Relaxed structures from a DFT study of an O vacancy in amorphous In-Ga-Zn oxide (In:Ga:Zn = 3:1:2)

They can include metastable forms and reference structures, such as a clean host or a free molecule. Learned potentials proposed many of the starting structures, and made any amorphous part.

A periodic cell (Ga12In36O95Zn24, charge +2), relaxed in r2SCAN:
167
Lattice="12.8635 0 0 0 12.8635 0 0 0 12.8635" pbc="T T T"
In 9.871 7.782 0.039
Zn 3.129 5.778 0.228
O 10.101 9.802 0.245
Ga 11.995 9.94 0.202
O 6.476 1.441 0.322
Zn 4.184 8.849 0.318
O 6.146 8.857 0.294
In 3.652 12.229 0.283
O 11.987 7.982 0.385
O 10.934 3.335 0.529
In 12.785 4.605 0.454
O 1.405 3.249 0.732
O 4.377 4.114 0.746
O 1.284 6.398 0.762
O 2.99 10.298 0.918
O 3.487 1.286 1
Zn 8.351 1.364 1.213
In 6.339 6.824 1.214
O 4.211 7.1 1.211
In 6.932 10.665 1.186
O 7.945 3.483 1.273
O 8.504 12.045 1.335
In 9.631 4.782 1.412
O 8.512 6.855 1.499
O 0.137 0.612 1.613
O 5.294 11.893 1.612
Zn 11.605 2.013 1.751
O 12.86 10.453 1.78
Zn 1.825 1.828 1.952
In 5.439 1.047 2.115
O 11.583 5.476 2.053
In 12.637 7.332 2.269
Ga 1.751 10.16 2.253
O 9.965 1.079 2.558
Ga 4.44 4.267 2.558
O 7.734 9.506 2.715
O 6.054 5.322 2.805
Ga 8.826 8.035 2.943
O 10.654 8.185 2.911
O 1.727 8.475 3.024
Ga 9.234 12.214 2.969
O 3.013 5.168 3.229
In 3.413 7.207 3.152
O 7.242 1.432 3.282
O 4.872 2.668 3.32
In 7.38 3.545 3.333
In 12.613 12.194 3.297
O 12.098 2.897 3.472
O 9.477 4.032 3.493
O 1.766 11.565 3.489
O 10.735 11.466 3.725
O 2.067 2.007 3.809
O 5.13 7.794 4.069
In 11.421 4.938 4.221
O 0.151 6.585 4.184
Zn 10.931 9.554 4.192
O 8.031 11.851 4.34
In 10.351 2.07 4.418
O 7.998 7.414 4.435
Zn 1.677 5.307 4.586
Zn 7.409 9.983 4.599
Zn 3.713 1.955 4.732
Ga 0.582 2.301 4.79
In 6.388 6.2 4.894
O 12.42 0.665 4.978
Zn 7.461 0.668 5.082
Ga 2.592 11.596 5.121
O 4.013 12.771 5.143
O 6.651 4.124 5.173
In 1.109 8.268 5.245
O 12.529 9.731 5.269
O 0.43 4.175 5.402
O 2.737 6.872 5.419
O 9.327 9.711 5.411
O 10.423 6.218 5.616
O 2.744 9.784 5.618
Zn 9.652 11.687 5.705
O 9.358 0.851 5.782
In 4.45 8.551 5.925
O 10.705 3.449 5.987
O 6.115 9.783 6.027
In 9.007 7.827 6.256
O 4.278 2.507 6.534
O 1.217 1.995 6.648
O 7.897 6.03 6.706
O 5.244 6.666 6.7
Zn 11.766 6.739 6.821
O 1.773 11.967 6.768
O 6.618 0.989 6.85
In 6.315 3.188 6.936
Zn 3.403 6.031 7.039
Zn 11.75 9.843 7.033
In 4.551 0.338 7.075
In 12.845 0.187 7.153
In 9.498 4.798 7.155
O 0.601 7.434 7.184
O 11.057 11.67 7.214
In 12.464 3.57 7.273
Zn 9.835 1.741 7.524
O 10.641 8.326 7.58
O 8.403 3.092 7.772
O 8.164 11.374 7.848
In 2.179 10.26 7.884
O 11.713 1.732 8.026
In 2.657 2.813 7.987
O 3.605 8.738 7.962
In 6.628 9.969 8.002
O 11.416 5.23 8.058
O 7.84 8.309 8.235
In 6.671 6.399 8.317
Ga 7.402 0.164 8.401
O 3.225 4.814 8.429
O 5.525 11.821 8.401
O 0.251 9.801 8.6
Ga 9.846 11.717 8.642
O 6.169 4.257 8.734
O 3.527 1.015 8.766
O 0.886 3.618 8.937
Ga 0.218 7.956 8.917
O 9.202 0.541 8.98
O 9.084 6 9.356
O 0.274 12.651 9.371
In 9.682 8.315 9.463
Zn 7.562 3.002 9.556
O 6.713 1.145 9.828
O 2.877 11.031 9.77
O 5.349 6.6 9.896
O 1.631 7.192 9.861
In 3.827 7.961 9.877
In 12.743 2.009 9.989
Zn 4.595 4.741 10.023
Zn 1.622 5.123 9.957
O 5.602 9.594 9.969
O 10.286 10.54 9.976
Ga 4.713 11.226 9.985
Zn 2.109 0.067 10.1
O 10.985 3.335 10.122
O 11.649 7.527 10.061
Zn 4.79 1.369 10.209
In 11.11 5.398 10.191
Zn 12.326 10.968 10.185
O 1.962 1.896 10.765
O 4.877 3.03 11.116
In 8.122 5.77 11.18
O 8.49 8.043 11.233
O 8.128 3.573 11.272
O 2.998 4.998 11.332
O 4.795 12.471 11.335
O 0.024 5.365 11.355
Zn 6.969 9.269 11.357
O 0.276 9.559 11.532
O 3.065 8.633 11.645
Zn 2.042 10.3 11.588
Zn 6.964 0.247 11.673
In 10.053 2.427 11.659
O 12.05 1.437 11.841
In 0.658 7.414 11.81
O 7.467 11.145 11.868
O 1.736 12.215 12.117
O 8.968 0.773 12.152
In 3.003 2.961 12.244
O 9.976 5.774 12.245
In 9.545 11.599 12.2
O 11.71 11.65 12.216
O 6.521 5.624 12.412
Ga 0.095 0.094 12.648
In 6.343 3.509 12.637

A periodic cell (Ga12In36O95Zn24, charge +2), relaxed in HSE06:
167
Lattice="12.8635 0 0 0 12.8635 0 0 0 12.8635" pbc="T T T"
In 9.82 7.808 0.082
Zn 3.087 5.772 0.235
Ga 11.988 9.945 0.212
O 6.48 1.47 0.317
O 6.176 8.863 0.323
O 10.097 9.82 0.267
In 3.648 12.209 0.276
O 11.931 7.99 0.408
Zn 4.202 8.883 0.35
O 10.934 3.33 0.529
In 12.779 4.586 0.45
O 1.425 3.273 0.729
O 4.388 4.112 0.738
O 1.229 6.409 0.713
O 3.482 1.268 0.976
O 3.014 10.313 0.991
Zn 8.338 1.384 1.248
In 6.321 6.816 1.195
O 4.195 7.109 1.198
In 6.927 10.673 1.217
O 7.94 3.513 1.276
In 9.639 4.782 1.413
O 8.498 12.05 1.373
O 8.475 6.877 1.521
O 0.134 0.607 1.597
O 5.309 11.924 1.594
Zn 11.601 2.008 1.755
O 12.86 10.46 1.778
Zn 1.83 1.831 1.937
In 5.43 1.073 2.083
O 11.59 5.455 2.05
In 12.611 7.314 2.265
Ga 1.739 10.15 2.273
Ga 4.443 4.271 2.546
O 9.972 1.073 2.58
O 7.731 9.526 2.743
O 6.045 5.333 2.803
O 10.628 8.174 2.917
Ga 8.799 8.041 2.969
O 1.716 8.459 3.027
Ga 9.249 12.211 2.994
In 3.409 7.216 3.144
O 3.014 5.184 3.194
O 7.232 1.463 3.271
O 4.85 2.664 3.3
In 7.394 3.568 3.328
In 12.612 12.21 3.284
O 12.103 2.898 3.467
O 9.483 4.035 3.483
O 1.732 11.546 3.518
O 10.755 11.46 3.727
O 2.061 1.996 3.8
O 5.104 7.793 4.08
In 11.427 4.926 4.217
O 0.143 6.568 4.165
Zn 10.931 9.543 4.199
In 10.383 2.055 4.423
O 8.05 11.863 4.363
O 7.981 7.419 4.463
Zn 1.674 5.3 4.554
Zn 7.414 9.996 4.627
Zn 3.71 1.936 4.723
Ga 0.586 2.299 4.785
In 6.374 6.21 4.887
O 12.414 0.675 4.966
Zn 7.483 0.692 5.073
Ga 2.568 11.586 5.138
O 6.661 4.142 5.164
O 3.98 12.763 5.191
In 1.107 8.228 5.253
O 12.514 9.648 5.299
O 0.446 4.161 5.401
O 2.728 6.854 5.409
O 9.327 9.695 5.423
O 10.431 6.208 5.605
O 2.741 9.774 5.627
Zn 9.654 11.681 5.719
O 9.371 0.862 5.778
In 4.447 8.557 5.928
O 10.732 3.45 5.955
O 6.103 9.78 6.046
In 9.014 7.813 6.267
O 4.289 2.518 6.519
O 1.216 1.987 6.645
O 7.916 6.02 6.727
O 5.252 6.674 6.689
O 6.627 1.014 6.848
O 1.7 11.928 6.753
In 6.32 3.203 6.922
Zn 11.753 6.724 6.851
Zn 3.408 6.05 7.046
In 4.574 0.366 7.085
In 9.504 4.771 7.085
Zn 11.749 9.824 7.059
In 12.83 0.189 7.153
O 0.612 7.383 7.203
O 11.06 11.66 7.214
In 12.474 3.558 7.263
Zn 9.83 1.726 7.539
O 10.637 8.296 7.593
O 8.413 3.099 7.757
O 8.167 11.383 7.824
In 2.176 10.254 7.867
O 11.717 1.735 8.016
In 2.656 2.821 7.957
O 11.388 5.186 8.042
O 3.569 8.707 7.953
In 6.661 9.974 7.995
O 7.85 8.297 8.229
In 6.669 6.403 8.303
Ga 7.393 0.164 8.399
O 3.215 4.806 8.418
O 5.55 11.853 8.395
O 0.274 9.773 8.606
Ga 9.84 11.698 8.635
O 6.179 4.263 8.708
O 3.539 1.057 8.752
O 0.886 3.604 8.93
Ga 0.271 7.937 8.923
O 9.197 0.516 8.979
O 9.118 6.025 9.414
O 0.258 12.655 9.37
Zn 7.565 3.017 9.548
In 9.691 8.29 9.472
O 2.891 11.079 9.692
O 6.729 1.149 9.834
O 5.336 6.596 9.86
O 1.654 7.212 9.942
In 3.852 7.975 9.863
O 5.672 9.629 9.918
O 10.305 10.488 9.918
In 12.744 2.004 9.988
Zn 4.589 4.737 10.01
Zn 1.627 5.111 9.97
Ga 4.72 11.221 9.965
Zn 2.107 0.074 10.078
O 10.977 3.308 10.127
O 11.691 7.491 10.054
Zn 4.802 1.363 10.212
In 11.092 5.362 10.158
Zn 12.305 10.955 10.176
O 1.948 1.882 10.787
O 4.882 3.032 11.113
In 8.15 5.777 11.212
O 8.505 8.062 11.246
O 8.137 3.585 11.269
O 2.992 4.976 11.34
O 12.842 5.316 11.342
O 4.782 12.456 11.326
Zn 6.979 9.297 11.373
Zn 2.025 10.307 11.527
O 3.283 8.871 11.559
O 0.272 9.537 11.556
Zn 6.976 0.258 11.682
In 10.061 2.424 11.671
O 12.051 1.428 11.832
In 0.483 7.373 11.785
O 7.486 11.164 11.909
O 1.733 12.191 12.115
O 8.982 0.789 12.195
In 3.009 2.956 12.235
O 11.697 11.645 12.211
O 9.965 5.796 12.3
In 9.539 11.629 12.293
O 6.528 5.632 12.399
Ga 0.096 0.084 12.631
In 6.347 3.524 12.624

A periodic cell (Ga12In36O95Zn24, charge +2), relaxed in r2SCAN:
167
Lattice="12.8635 0 0 0 12.8635 0 0 0 12.8635" pbc="T T T"
In 9.817 7.838 0.066
O 10.093 9.863 0.248
Ga 11.975 10.003 0.175
In 3.67 12.324 0.164
O 6.461 1.424 0.29
Zn 4.244 8.906 0.349
O 6.159 8.861 0.342
In 12.78 4.579 0.428
O 11.927 8.041 0.358
O 10.926 3.347 0.528
O 1.37 3.145 0.611
O 1.15 6.405 0.687
O 2.919 10.37 0.726
O 4.657 4.061 0.879
O 3.499 1.345 1.003
Zn 8.325 1.348 1.22
In 6.921 10.69 1.221
O 7.985 3.451 1.295
In 6.327 6.819 1.27
O 4.213 7.129 1.265
In 9.624 4.816 1.415
O 8.487 12.093 1.385
O 8.513 6.848 1.513
O 0.115 0.632 1.583
O 5.24 11.912 1.575
O 0.022 10.494 1.724
Zn 11.574 2.025 1.768
Zn 1.798 1.782 1.935
O 11.585 5.474 2.028
In 5.441 1.07 2.116
In 12.636 7.335 2.222
Ga 1.771 10.172 2.185
O 9.966 1.105 2.571
Ga 4.498 4.281 2.664
O 7.748 9.474 2.69
O 6.108 5.325 2.893
O 10.668 8.179 2.875
O 1.761 8.49 2.94
Ga 8.843 8.011 2.971
Ga 9.242 12.247 3.012
O 3.012 5.151 3.215
In 3.432 7.197 3.204
O 7.232 1.412 3.311
In 12.626 12.179 3.256
O 4.879 2.65 3.396
In 7.407 3.524 3.37
O 1.797 11.552 3.444
O 12.103 2.943 3.451
O 9.486 4.06 3.5
O 10.754 11.458 3.671
O 2.069 2.055 3.773
O 0.167 6.593 4.138
O 5.17 7.792 4.077
In 11.441 4.969 4.207
Zn 10.957 9.562 4.152
O 8.005 11.833 4.33
In 10.346 2.099 4.417
O 8.021 7.358 4.442
Zn 1.706 5.32 4.609
Zn 7.432 9.946 4.551
Zn 3.699 1.866 4.729
Ga 0.579 2.342 4.741
O 12.437 0.689 4.897
In 6.4 6.171 4.948
Zn 7.396 0.614 5.134
Ga 2.615 11.558 5.094
O 3.999 12.771 5.122
O 6.693 4.075 5.233
In 1.135 8.272 5.214
O 12.569 9.729 5.213
O 9.355 9.657 5.326
O 0.447 4.197 5.415
O 2.736 6.889 5.372
O 10.425 6.213 5.621
O 2.805 9.759 5.612
O 9.306 0.878 5.734
Zn 9.53 11.634 5.767
In 4.517 8.549 5.943
O 10.741 3.472 5.963
O 6.218 9.71 6.013
In 9.013 7.835 6.262
O 1.196 2.01 6.614
O 4.245 2.38 6.6
O 7.905 6.049 6.747
O 5.212 6.636 6.702
O 1.765 11.936 6.728
Zn 11.77 6.72 6.826
In 12.856 0.14 7.006
O 6.536 0.855 6.961
In 6.287 3.087 6.957
Zn 11.836 9.828 7.001
In 4.427 0.233 7.14
In 9.499 4.78 7.104
O 0.638 7.345 7.139
O 11.153 11.655 7.146
In 12.497 3.543 7.273
Zn 3.223 6.346 7.252
Zn 9.746 1.695 7.481
O 8.39 11.459 7.473
O 10.684 8.327 7.557
O 8.389 3.087 7.748
O 11.647 1.669 7.846
In 2.64 2.832 7.931
O 3.403 8.341 7.938
In 6.788 10.122 7.924
In 2.413 10.255 7.885
O 4.411 11.188 7.944
O 11.457 5.181 8.058
O 7.846 8.361 8.243
In 6.617 6.43 8.301
Ga 7.478 0.168 8.535
O 3.061 4.845 8.452
O 0.376 9.786 8.53
Ga 9.913 11.68 8.552
O 6.109 4.244 8.693
Ga 0.296 7.949 8.85
O 9.281 0.485 9.033
O 3.346 1.039 8.959
O 0.9 3.314 9.121
O 6.577 11.619 9.335
O 0.253 12.661 9.338
O 9.104 6.039 9.366
In 9.704 8.338 9.446
Zn 7.578 3.123 9.543
O 6.744 1.341 9.845
In 12.377 1.826 9.805
O 5.343 6.531 9.921
O 1.592 7.136 9.891
O 10.35 10.484 9.867
Ga 4.78 11.158 9.866
O 10.783 3.284 10.005
Zn 4.552 4.72 9.984
Zn 1.572 5.042 10
O 11.698 7.525 10.024
In 3.826 7.937 9.969
O 2.838 10.792 10
Zn 2.091 12.678 9.996
Zn 12.362 10.884 10.107
Zn 4.83 1.384 10.219
In 11.044 5.365 10.162
O 5.382 9.419 10.156
O 4.772 3.045 11.146
In 8.092 5.883 11.183
O 8.485 8.108 11.23
O 4.759 12.487 11.228
O 8.129 3.668 11.275
O 12.818 5.272 11.297
Zn 6.919 9.319 11.347
O 2.975 5.032 11.405
O 0.272 9.618 11.525
Zn 6.912 0.199 11.612
In 9.987 2.501 11.692
In 0.425 7.393 11.711
Zn 2.104 10.108 11.687
O 12.111 1.565 11.789
O 3 8.251 11.854
O 7.459 11.139 11.983
O 1.767 12.552 11.982
O 8.959 0.812 12.158
O 9.965 5.819 12.238
O 11.693 11.727 12.197
In 9.518 11.664 12.278
O 6.542 5.652 12.453
Ga 0.08 0.171 12.603
In 3.204 3.22 12.553
In 6.429 3.512 12.638
Zn 3.001 6.325 12.831

A periodic cell (Ga12In36O95Zn24, charge +2), relaxed in HSE06:
167
Lattice="12.8635 0 0 0 12.8635 0 0 0 12.8635" pbc="T T T"
In 9.792 7.859 0.097
Ga 11.971 10.008 0.18
In 3.664 12.329 0.156
O 6.476 1.447 0.291
O 10.092 9.875 0.262
In 12.784 4.58 0.412
O 11.899 8.048 0.363
Zn 4.258 8.92 0.374
O 6.172 8.875 0.356
O 10.937 3.35 0.524
O 1.39 3.177 0.608
O 1.115 6.427 0.649
O 2.924 10.379 0.734
O 4.696 4.035 0.895
O 3.501 1.347 0.984
In 6.91 10.704 1.236
Zn 8.321 1.367 1.251
O 7.992 3.483 1.299
In 6.318 6.807 1.252
O 4.217 7.133 1.272
In 9.638 4.822 1.413
O 8.477 12.095 1.414
O 8.482 6.87 1.525
O 0.117 0.634 1.573
O 5.245 11.944 1.561
O 0.032 10.494 1.719
Zn 11.575 2.025 1.768
Zn 1.801 1.795 1.921
O 11.597 5.458 2.023
In 5.436 1.101 2.09
In 12.615 7.324 2.209
Ga 1.773 10.163 2.19
O 9.972 1.099 2.579
Ga 4.51 4.278 2.672
O 7.722 9.493 2.71
O 6.107 5.333 2.901
O 10.637 8.171 2.863
O 1.775 8.482 2.938
Ga 8.811 8.026 2.984
Ga 9.259 12.242 3.025
O 3.03 5.159 3.209
In 3.435 7.196 3.208
In 12.636 12.187 3.241
O 7.227 1.45 3.297
O 4.858 2.638 3.395
In 7.423 3.552 3.368
O 12.099 2.937 3.452
O 9.495 4.06 3.493
O 1.782 11.529 3.462
O 10.777 11.451 3.651
O 2.059 2.058 3.765
O 0.169 6.584 4.108
O 5.148 7.789 4.106
Zn 10.955 9.553 4.144
In 11.456 4.959 4.195
O 8.022 11.844 4.34
In 10.354 2.096 4.407
O 8.005 7.361 4.458
Zn 1.703 5.312 4.589
Zn 7.42 9.963 4.577
Zn 3.683 1.85 4.73
Ga 0.576 2.335 4.738
O 12.447 0.682 4.888
In 6.39 6.181 4.95
Zn 7.415 0.635 5.119
Ga 2.591 11.539 5.114
O 6.698 4.087 5.23
In 1.134 8.24 5.22
O 12.553 9.658 5.225
O 3.959 12.765 5.156
O 9.346 9.642 5.319
O 0.446 4.187 5.409
O 2.727 6.869 5.377
O 10.432 6.194 5.597
O 2.799 9.742 5.626
O 9.319 0.885 5.72
Zn 9.531 11.623 5.773
O 10.752 3.454 5.942
In 4.512 8.554 5.958
O 6.198 9.722 6.045
In 9.023 7.823 6.255
O 1.192 2.009 6.613
O 4.246 2.383 6.607
O 5.225 6.647 6.705
O 1.703 11.892 6.721
O 7.927 6.048 6.761
Zn 11.747 6.706 6.846
In 6.283 3.098 6.949
In 12.843 0.141 6.999
O 6.537 0.871 6.956
In 9.496 4.751 7.032
Zn 11.84 9.814 7.012
In 4.441 0.248 7.146
O 0.626 7.316 7.143
O 11.154 11.648 7.139
In 12.497 3.532 7.26
Zn 3.241 6.337 7.255
Zn 9.749 1.688 7.476
O 10.667 8.307 7.55
O 8.391 11.448 7.47
O 8.392 3.088 7.728
O 11.653 1.668 7.845
In 2.632 2.823 7.929
O 3.399 8.345 7.95
In 6.815 10.107 7.938
In 2.408 10.258 7.892
O 11.418 5.142 8.035
O 4.363 11.223 7.952
O 7.85 8.348 8.246
In 6.627 6.423 8.295
O 3.063 4.824 8.449
Ga 7.474 0.172 8.527
O 0.389 9.762 8.527
Ga 9.912 11.666 8.541
O 6.124 4.245 8.677
Ga 0.324 7.932 8.846
O 9.275 0.468 9.013
O 3.35 1.055 8.96
O 0.887 3.317 9.102
O 6.558 11.628 9.295
O 0.251 12.666 9.341
O 9.116 6.058 9.415
In 9.707 8.317 9.445
Zn 7.586 3.128 9.536
O 6.754 1.34 9.85
In 12.382 1.827 9.797
O 10.375 10.447 9.813
O 5.339 6.532 9.887
O 1.587 7.138 9.927
Ga 4.772 11.165 9.854
O 10.784 3.268 10.016
Zn 4.553 4.723 9.977
Zn 1.579 5.042 10.01
O 11.703 7.502 9.996
In 3.864 7.96 9.96
O 2.835 10.783 10.006
Zn 2.092 12.671 9.999
In 11.036 5.342 10.129
O 5.411 9.437 10.134
Zn 12.363 10.864 10.092
Zn 4.835 1.391 10.231
O 4.78 3.056 11.154
In 8.122 5.89 11.217
O 8.502 8.12 11.242
O 4.752 12.484 11.225
O 8.142 3.675 11.273
O 12.784 5.261 11.286
O 2.974 5.033 11.419
Zn 6.933 9.339 11.363
O 0.262 9.609 11.535
Zn 6.928 0.214 11.62
In 10.001 2.504 11.703
In 0.341 7.381 11.692
Zn 2.105 10.072 11.687
O 12.123 1.561 11.773
O 3.067 8.268 11.839
O 7.475 11.162 12.002
O 1.767 12.555 11.987
O 8.983 0.828 12.195
O 11.679 11.731 12.217
O 9.961 5.837 12.288
O 6.548 5.657 12.44
In 9.516 11.689 12.357
Ga 0.079 0.168 12.594
In 3.228 3.25 12.568
In 6.45 3.521 12.631
Zn 2.97 6.386 12.802

A periodic cell (Ga12In36O95Zn24, charge +2), relaxed in r2SCAN:
167
Lattice="12.8635 0 0 0 12.8635 0 0 0 12.8635" pbc="T T T"
Ga 12.005 9.971 0.15
O 6.454 1.423 0.192
In 3.578 12.307 0.165
In 12.755 4.546 0.275
O 10.889 3.285 0.44
In 9.79 7.891 0.446
O 11.93 8.03 0.36
Zn 4.34 8.893 0.441
O 10.13 9.905 0.391
O 1.161 6.401 0.527
O 1.373 3.219 0.6
O 6.269 8.986 0.736
O 4.574 3.857 0.814
O 2.996 10.305 0.766
O 3.394 1.353 0.906
Zn 8.283 1.32 1.195
In 9.596 4.772 1.25
O 7.971 3.374 1.322
O 4.262 7.083 1.294
In 6.865 10.961 1.422
O 8.595 12.163 1.361
O 0.118 0.602 1.544
In 6.399 6.849 1.459
O 5.129 12.055 1.571
Zn 11.568 1.996 1.704
O 8.496 6.816 1.721
O 0.106 10.435 1.667
Zn 1.749 1.866 1.89
O 11.674 5.349 1.94
In 5.296 1.254 1.955
In 12.751 7.218 2.15
Ga 1.828 10.1 2.18
O 9.988 1.171 2.553
Ga 4.434 4.289 2.555
O 10.698 7.904 2.839
O 6.046 5.303 3.01
O 1.786 8.426 2.954
O 7.148 1.334 3.143
Ga 9.26 12.251 3.064
O 3.006 5.172 3.199
In 12.654 12.073 3.156
In 3.481 7.199 3.253
O 4.95 2.748 3.431
O 12.174 2.77 3.422
In 7.36 3.485 3.357
O 9.277 4.796 3.366
O 10.787 11.294 3.376
Ga 9.377 6.763 3.544
O 7.438 11.256 3.531
O 1.8 11.472 3.451
O 2.135 1.941 3.74
In 11.626 4.771 4.042
Zn 10.892 9.438 3.979
O 0.252 6.477 4.076
O 5.208 7.89 4.112
O 7.931 7.611 4.355
Zn 7.406 9.572 4.406
In 10.598 1.624 4.526
Zn 1.764 5.272 4.649
Zn 7.105 0.154 4.706
Zn 3.76 1.859 4.726
Ga 0.69 2.207 4.774
O 9.136 0.144 4.893
O 12.454 0.554 4.93
In 6.441 6.203 4.992
Ga 2.628 11.501 5.086
O 4.03 12.702 5.061
O 10.387 6.196 5.199
In 1.104 8.185 5.221
O 12.474 9.596 5.155
O 9.334 9.735 5.197
O 0.493 4.075 5.354
O 7.173 4.077 5.364
O 2.759 6.838 5.429
O 10.682 3.348 5.641
O 2.845 9.7 5.614
Zn 9.591 11.471 5.934
In 4.585 8.58 6.04
O 6.526 9.397 6.204
In 9.236 4.662 6.429
O 4.322 2.401 6.546
In 8.671 8.264 6.493
O 6.621 0.613 6.559
O 1.291 1.898 6.61
O 7.989 6.302 6.692
O 5.292 6.639 6.724
Zn 11.4 6.818 6.729
O 1.778 11.853 6.713
In 4.541 0.176 7.041
In 6.349 2.935 7.006
Zn 11.859 9.819 6.97
O 0.367 7.269 7.051
In 0.073 0.131 7.169
In 12.388 3.631 7.155
Zn 3.391 6.228 7.223
O 11.155 11.665 7.234
O 10.508 8.44 7.549
O 8.387 11.38 7.568
O 8.505 3.148 7.706
O 11.054 5.15 7.763
O 11.78 1.755 7.92
In 2.449 10.263 7.93
O 4.599 11.072 7.898
In 2.67 2.757 8.016
O 3.443 8.329 7.963
In 6.669 10.189 8.168
Ga 7.481 0.243 8.303
Zn 9.983 2.168 8.405
O 3.222 4.782 8.442
In 6.763 6.457 8.375
O 7.803 8.469 8.503
O 0.384 9.756 8.48
O 6.206 4.418 8.55
O 3.544 0.883 8.741
Ga 9.908 11.713 8.652
O 0.805 3.701 8.804
Ga 0.3 7.912 8.763
O 9.207 0.51 9.032
O 6.517 1.732 8.951
O 0.333 12.669 9.347
Zn 7.557 3.357 9.508
O 8.986 6.176 9.508
O 6.578 11.926 9.453
In 9.69 8.386 9.607
In 12.841 2.053 9.92
O 10.81 3.227 9.941
Zn 4.637 4.772 9.942
Zn 1.646 5.13 9.907
In 10.944 5.349 9.923
O 1.586 7.177 9.866
O 11.665 7.479 9.897
Ga 4.764 11.284 9.895
O 5.462 6.593 9.993
In 3.947 7.994 9.972
O 10.332 10.522 9.971
O 2.889 10.86 9.975
Zn 2.174 0.06 10.124
Zn 4.906 1.469 10.063
Zn 12.44 10.936 10.121
O 5.5 9.557 10.181
O 2.058 2.041 10.583
O 4.937 3.106 11.035
O 12.7 5.23 11.147
O 4.742 12.619 11.241
O 8.164 3.687 11.263
O 3.013 5.063 11.332
In 8.093 6.004 11.354
O 8.506 8.185 11.463
Zn 6.924 9.321 11.545
O 0.28 9.559 11.472
In 10.006 2.369 11.627
In 0.293 7.347 11.622
Zn 6.804 0.04 11.681
O 12.053 1.479 11.721
Zn 2.115 10.09 11.67
O 3.181 8.31 11.843
O 8.857 0.73 11.992
O 1.695 12.264 12.039
O 7.415 11.105 12.133
In 3.073 3.078 12.22
O 11.695 11.676 12.161
In 9.524 11.618 12.277
O 9.962 5.913 12.351
Ga 0.068 0.121 12.575
In 6.408 3.525 12.599
O 6.566 5.667 12.625
Zn 3.046 6.33 12.776
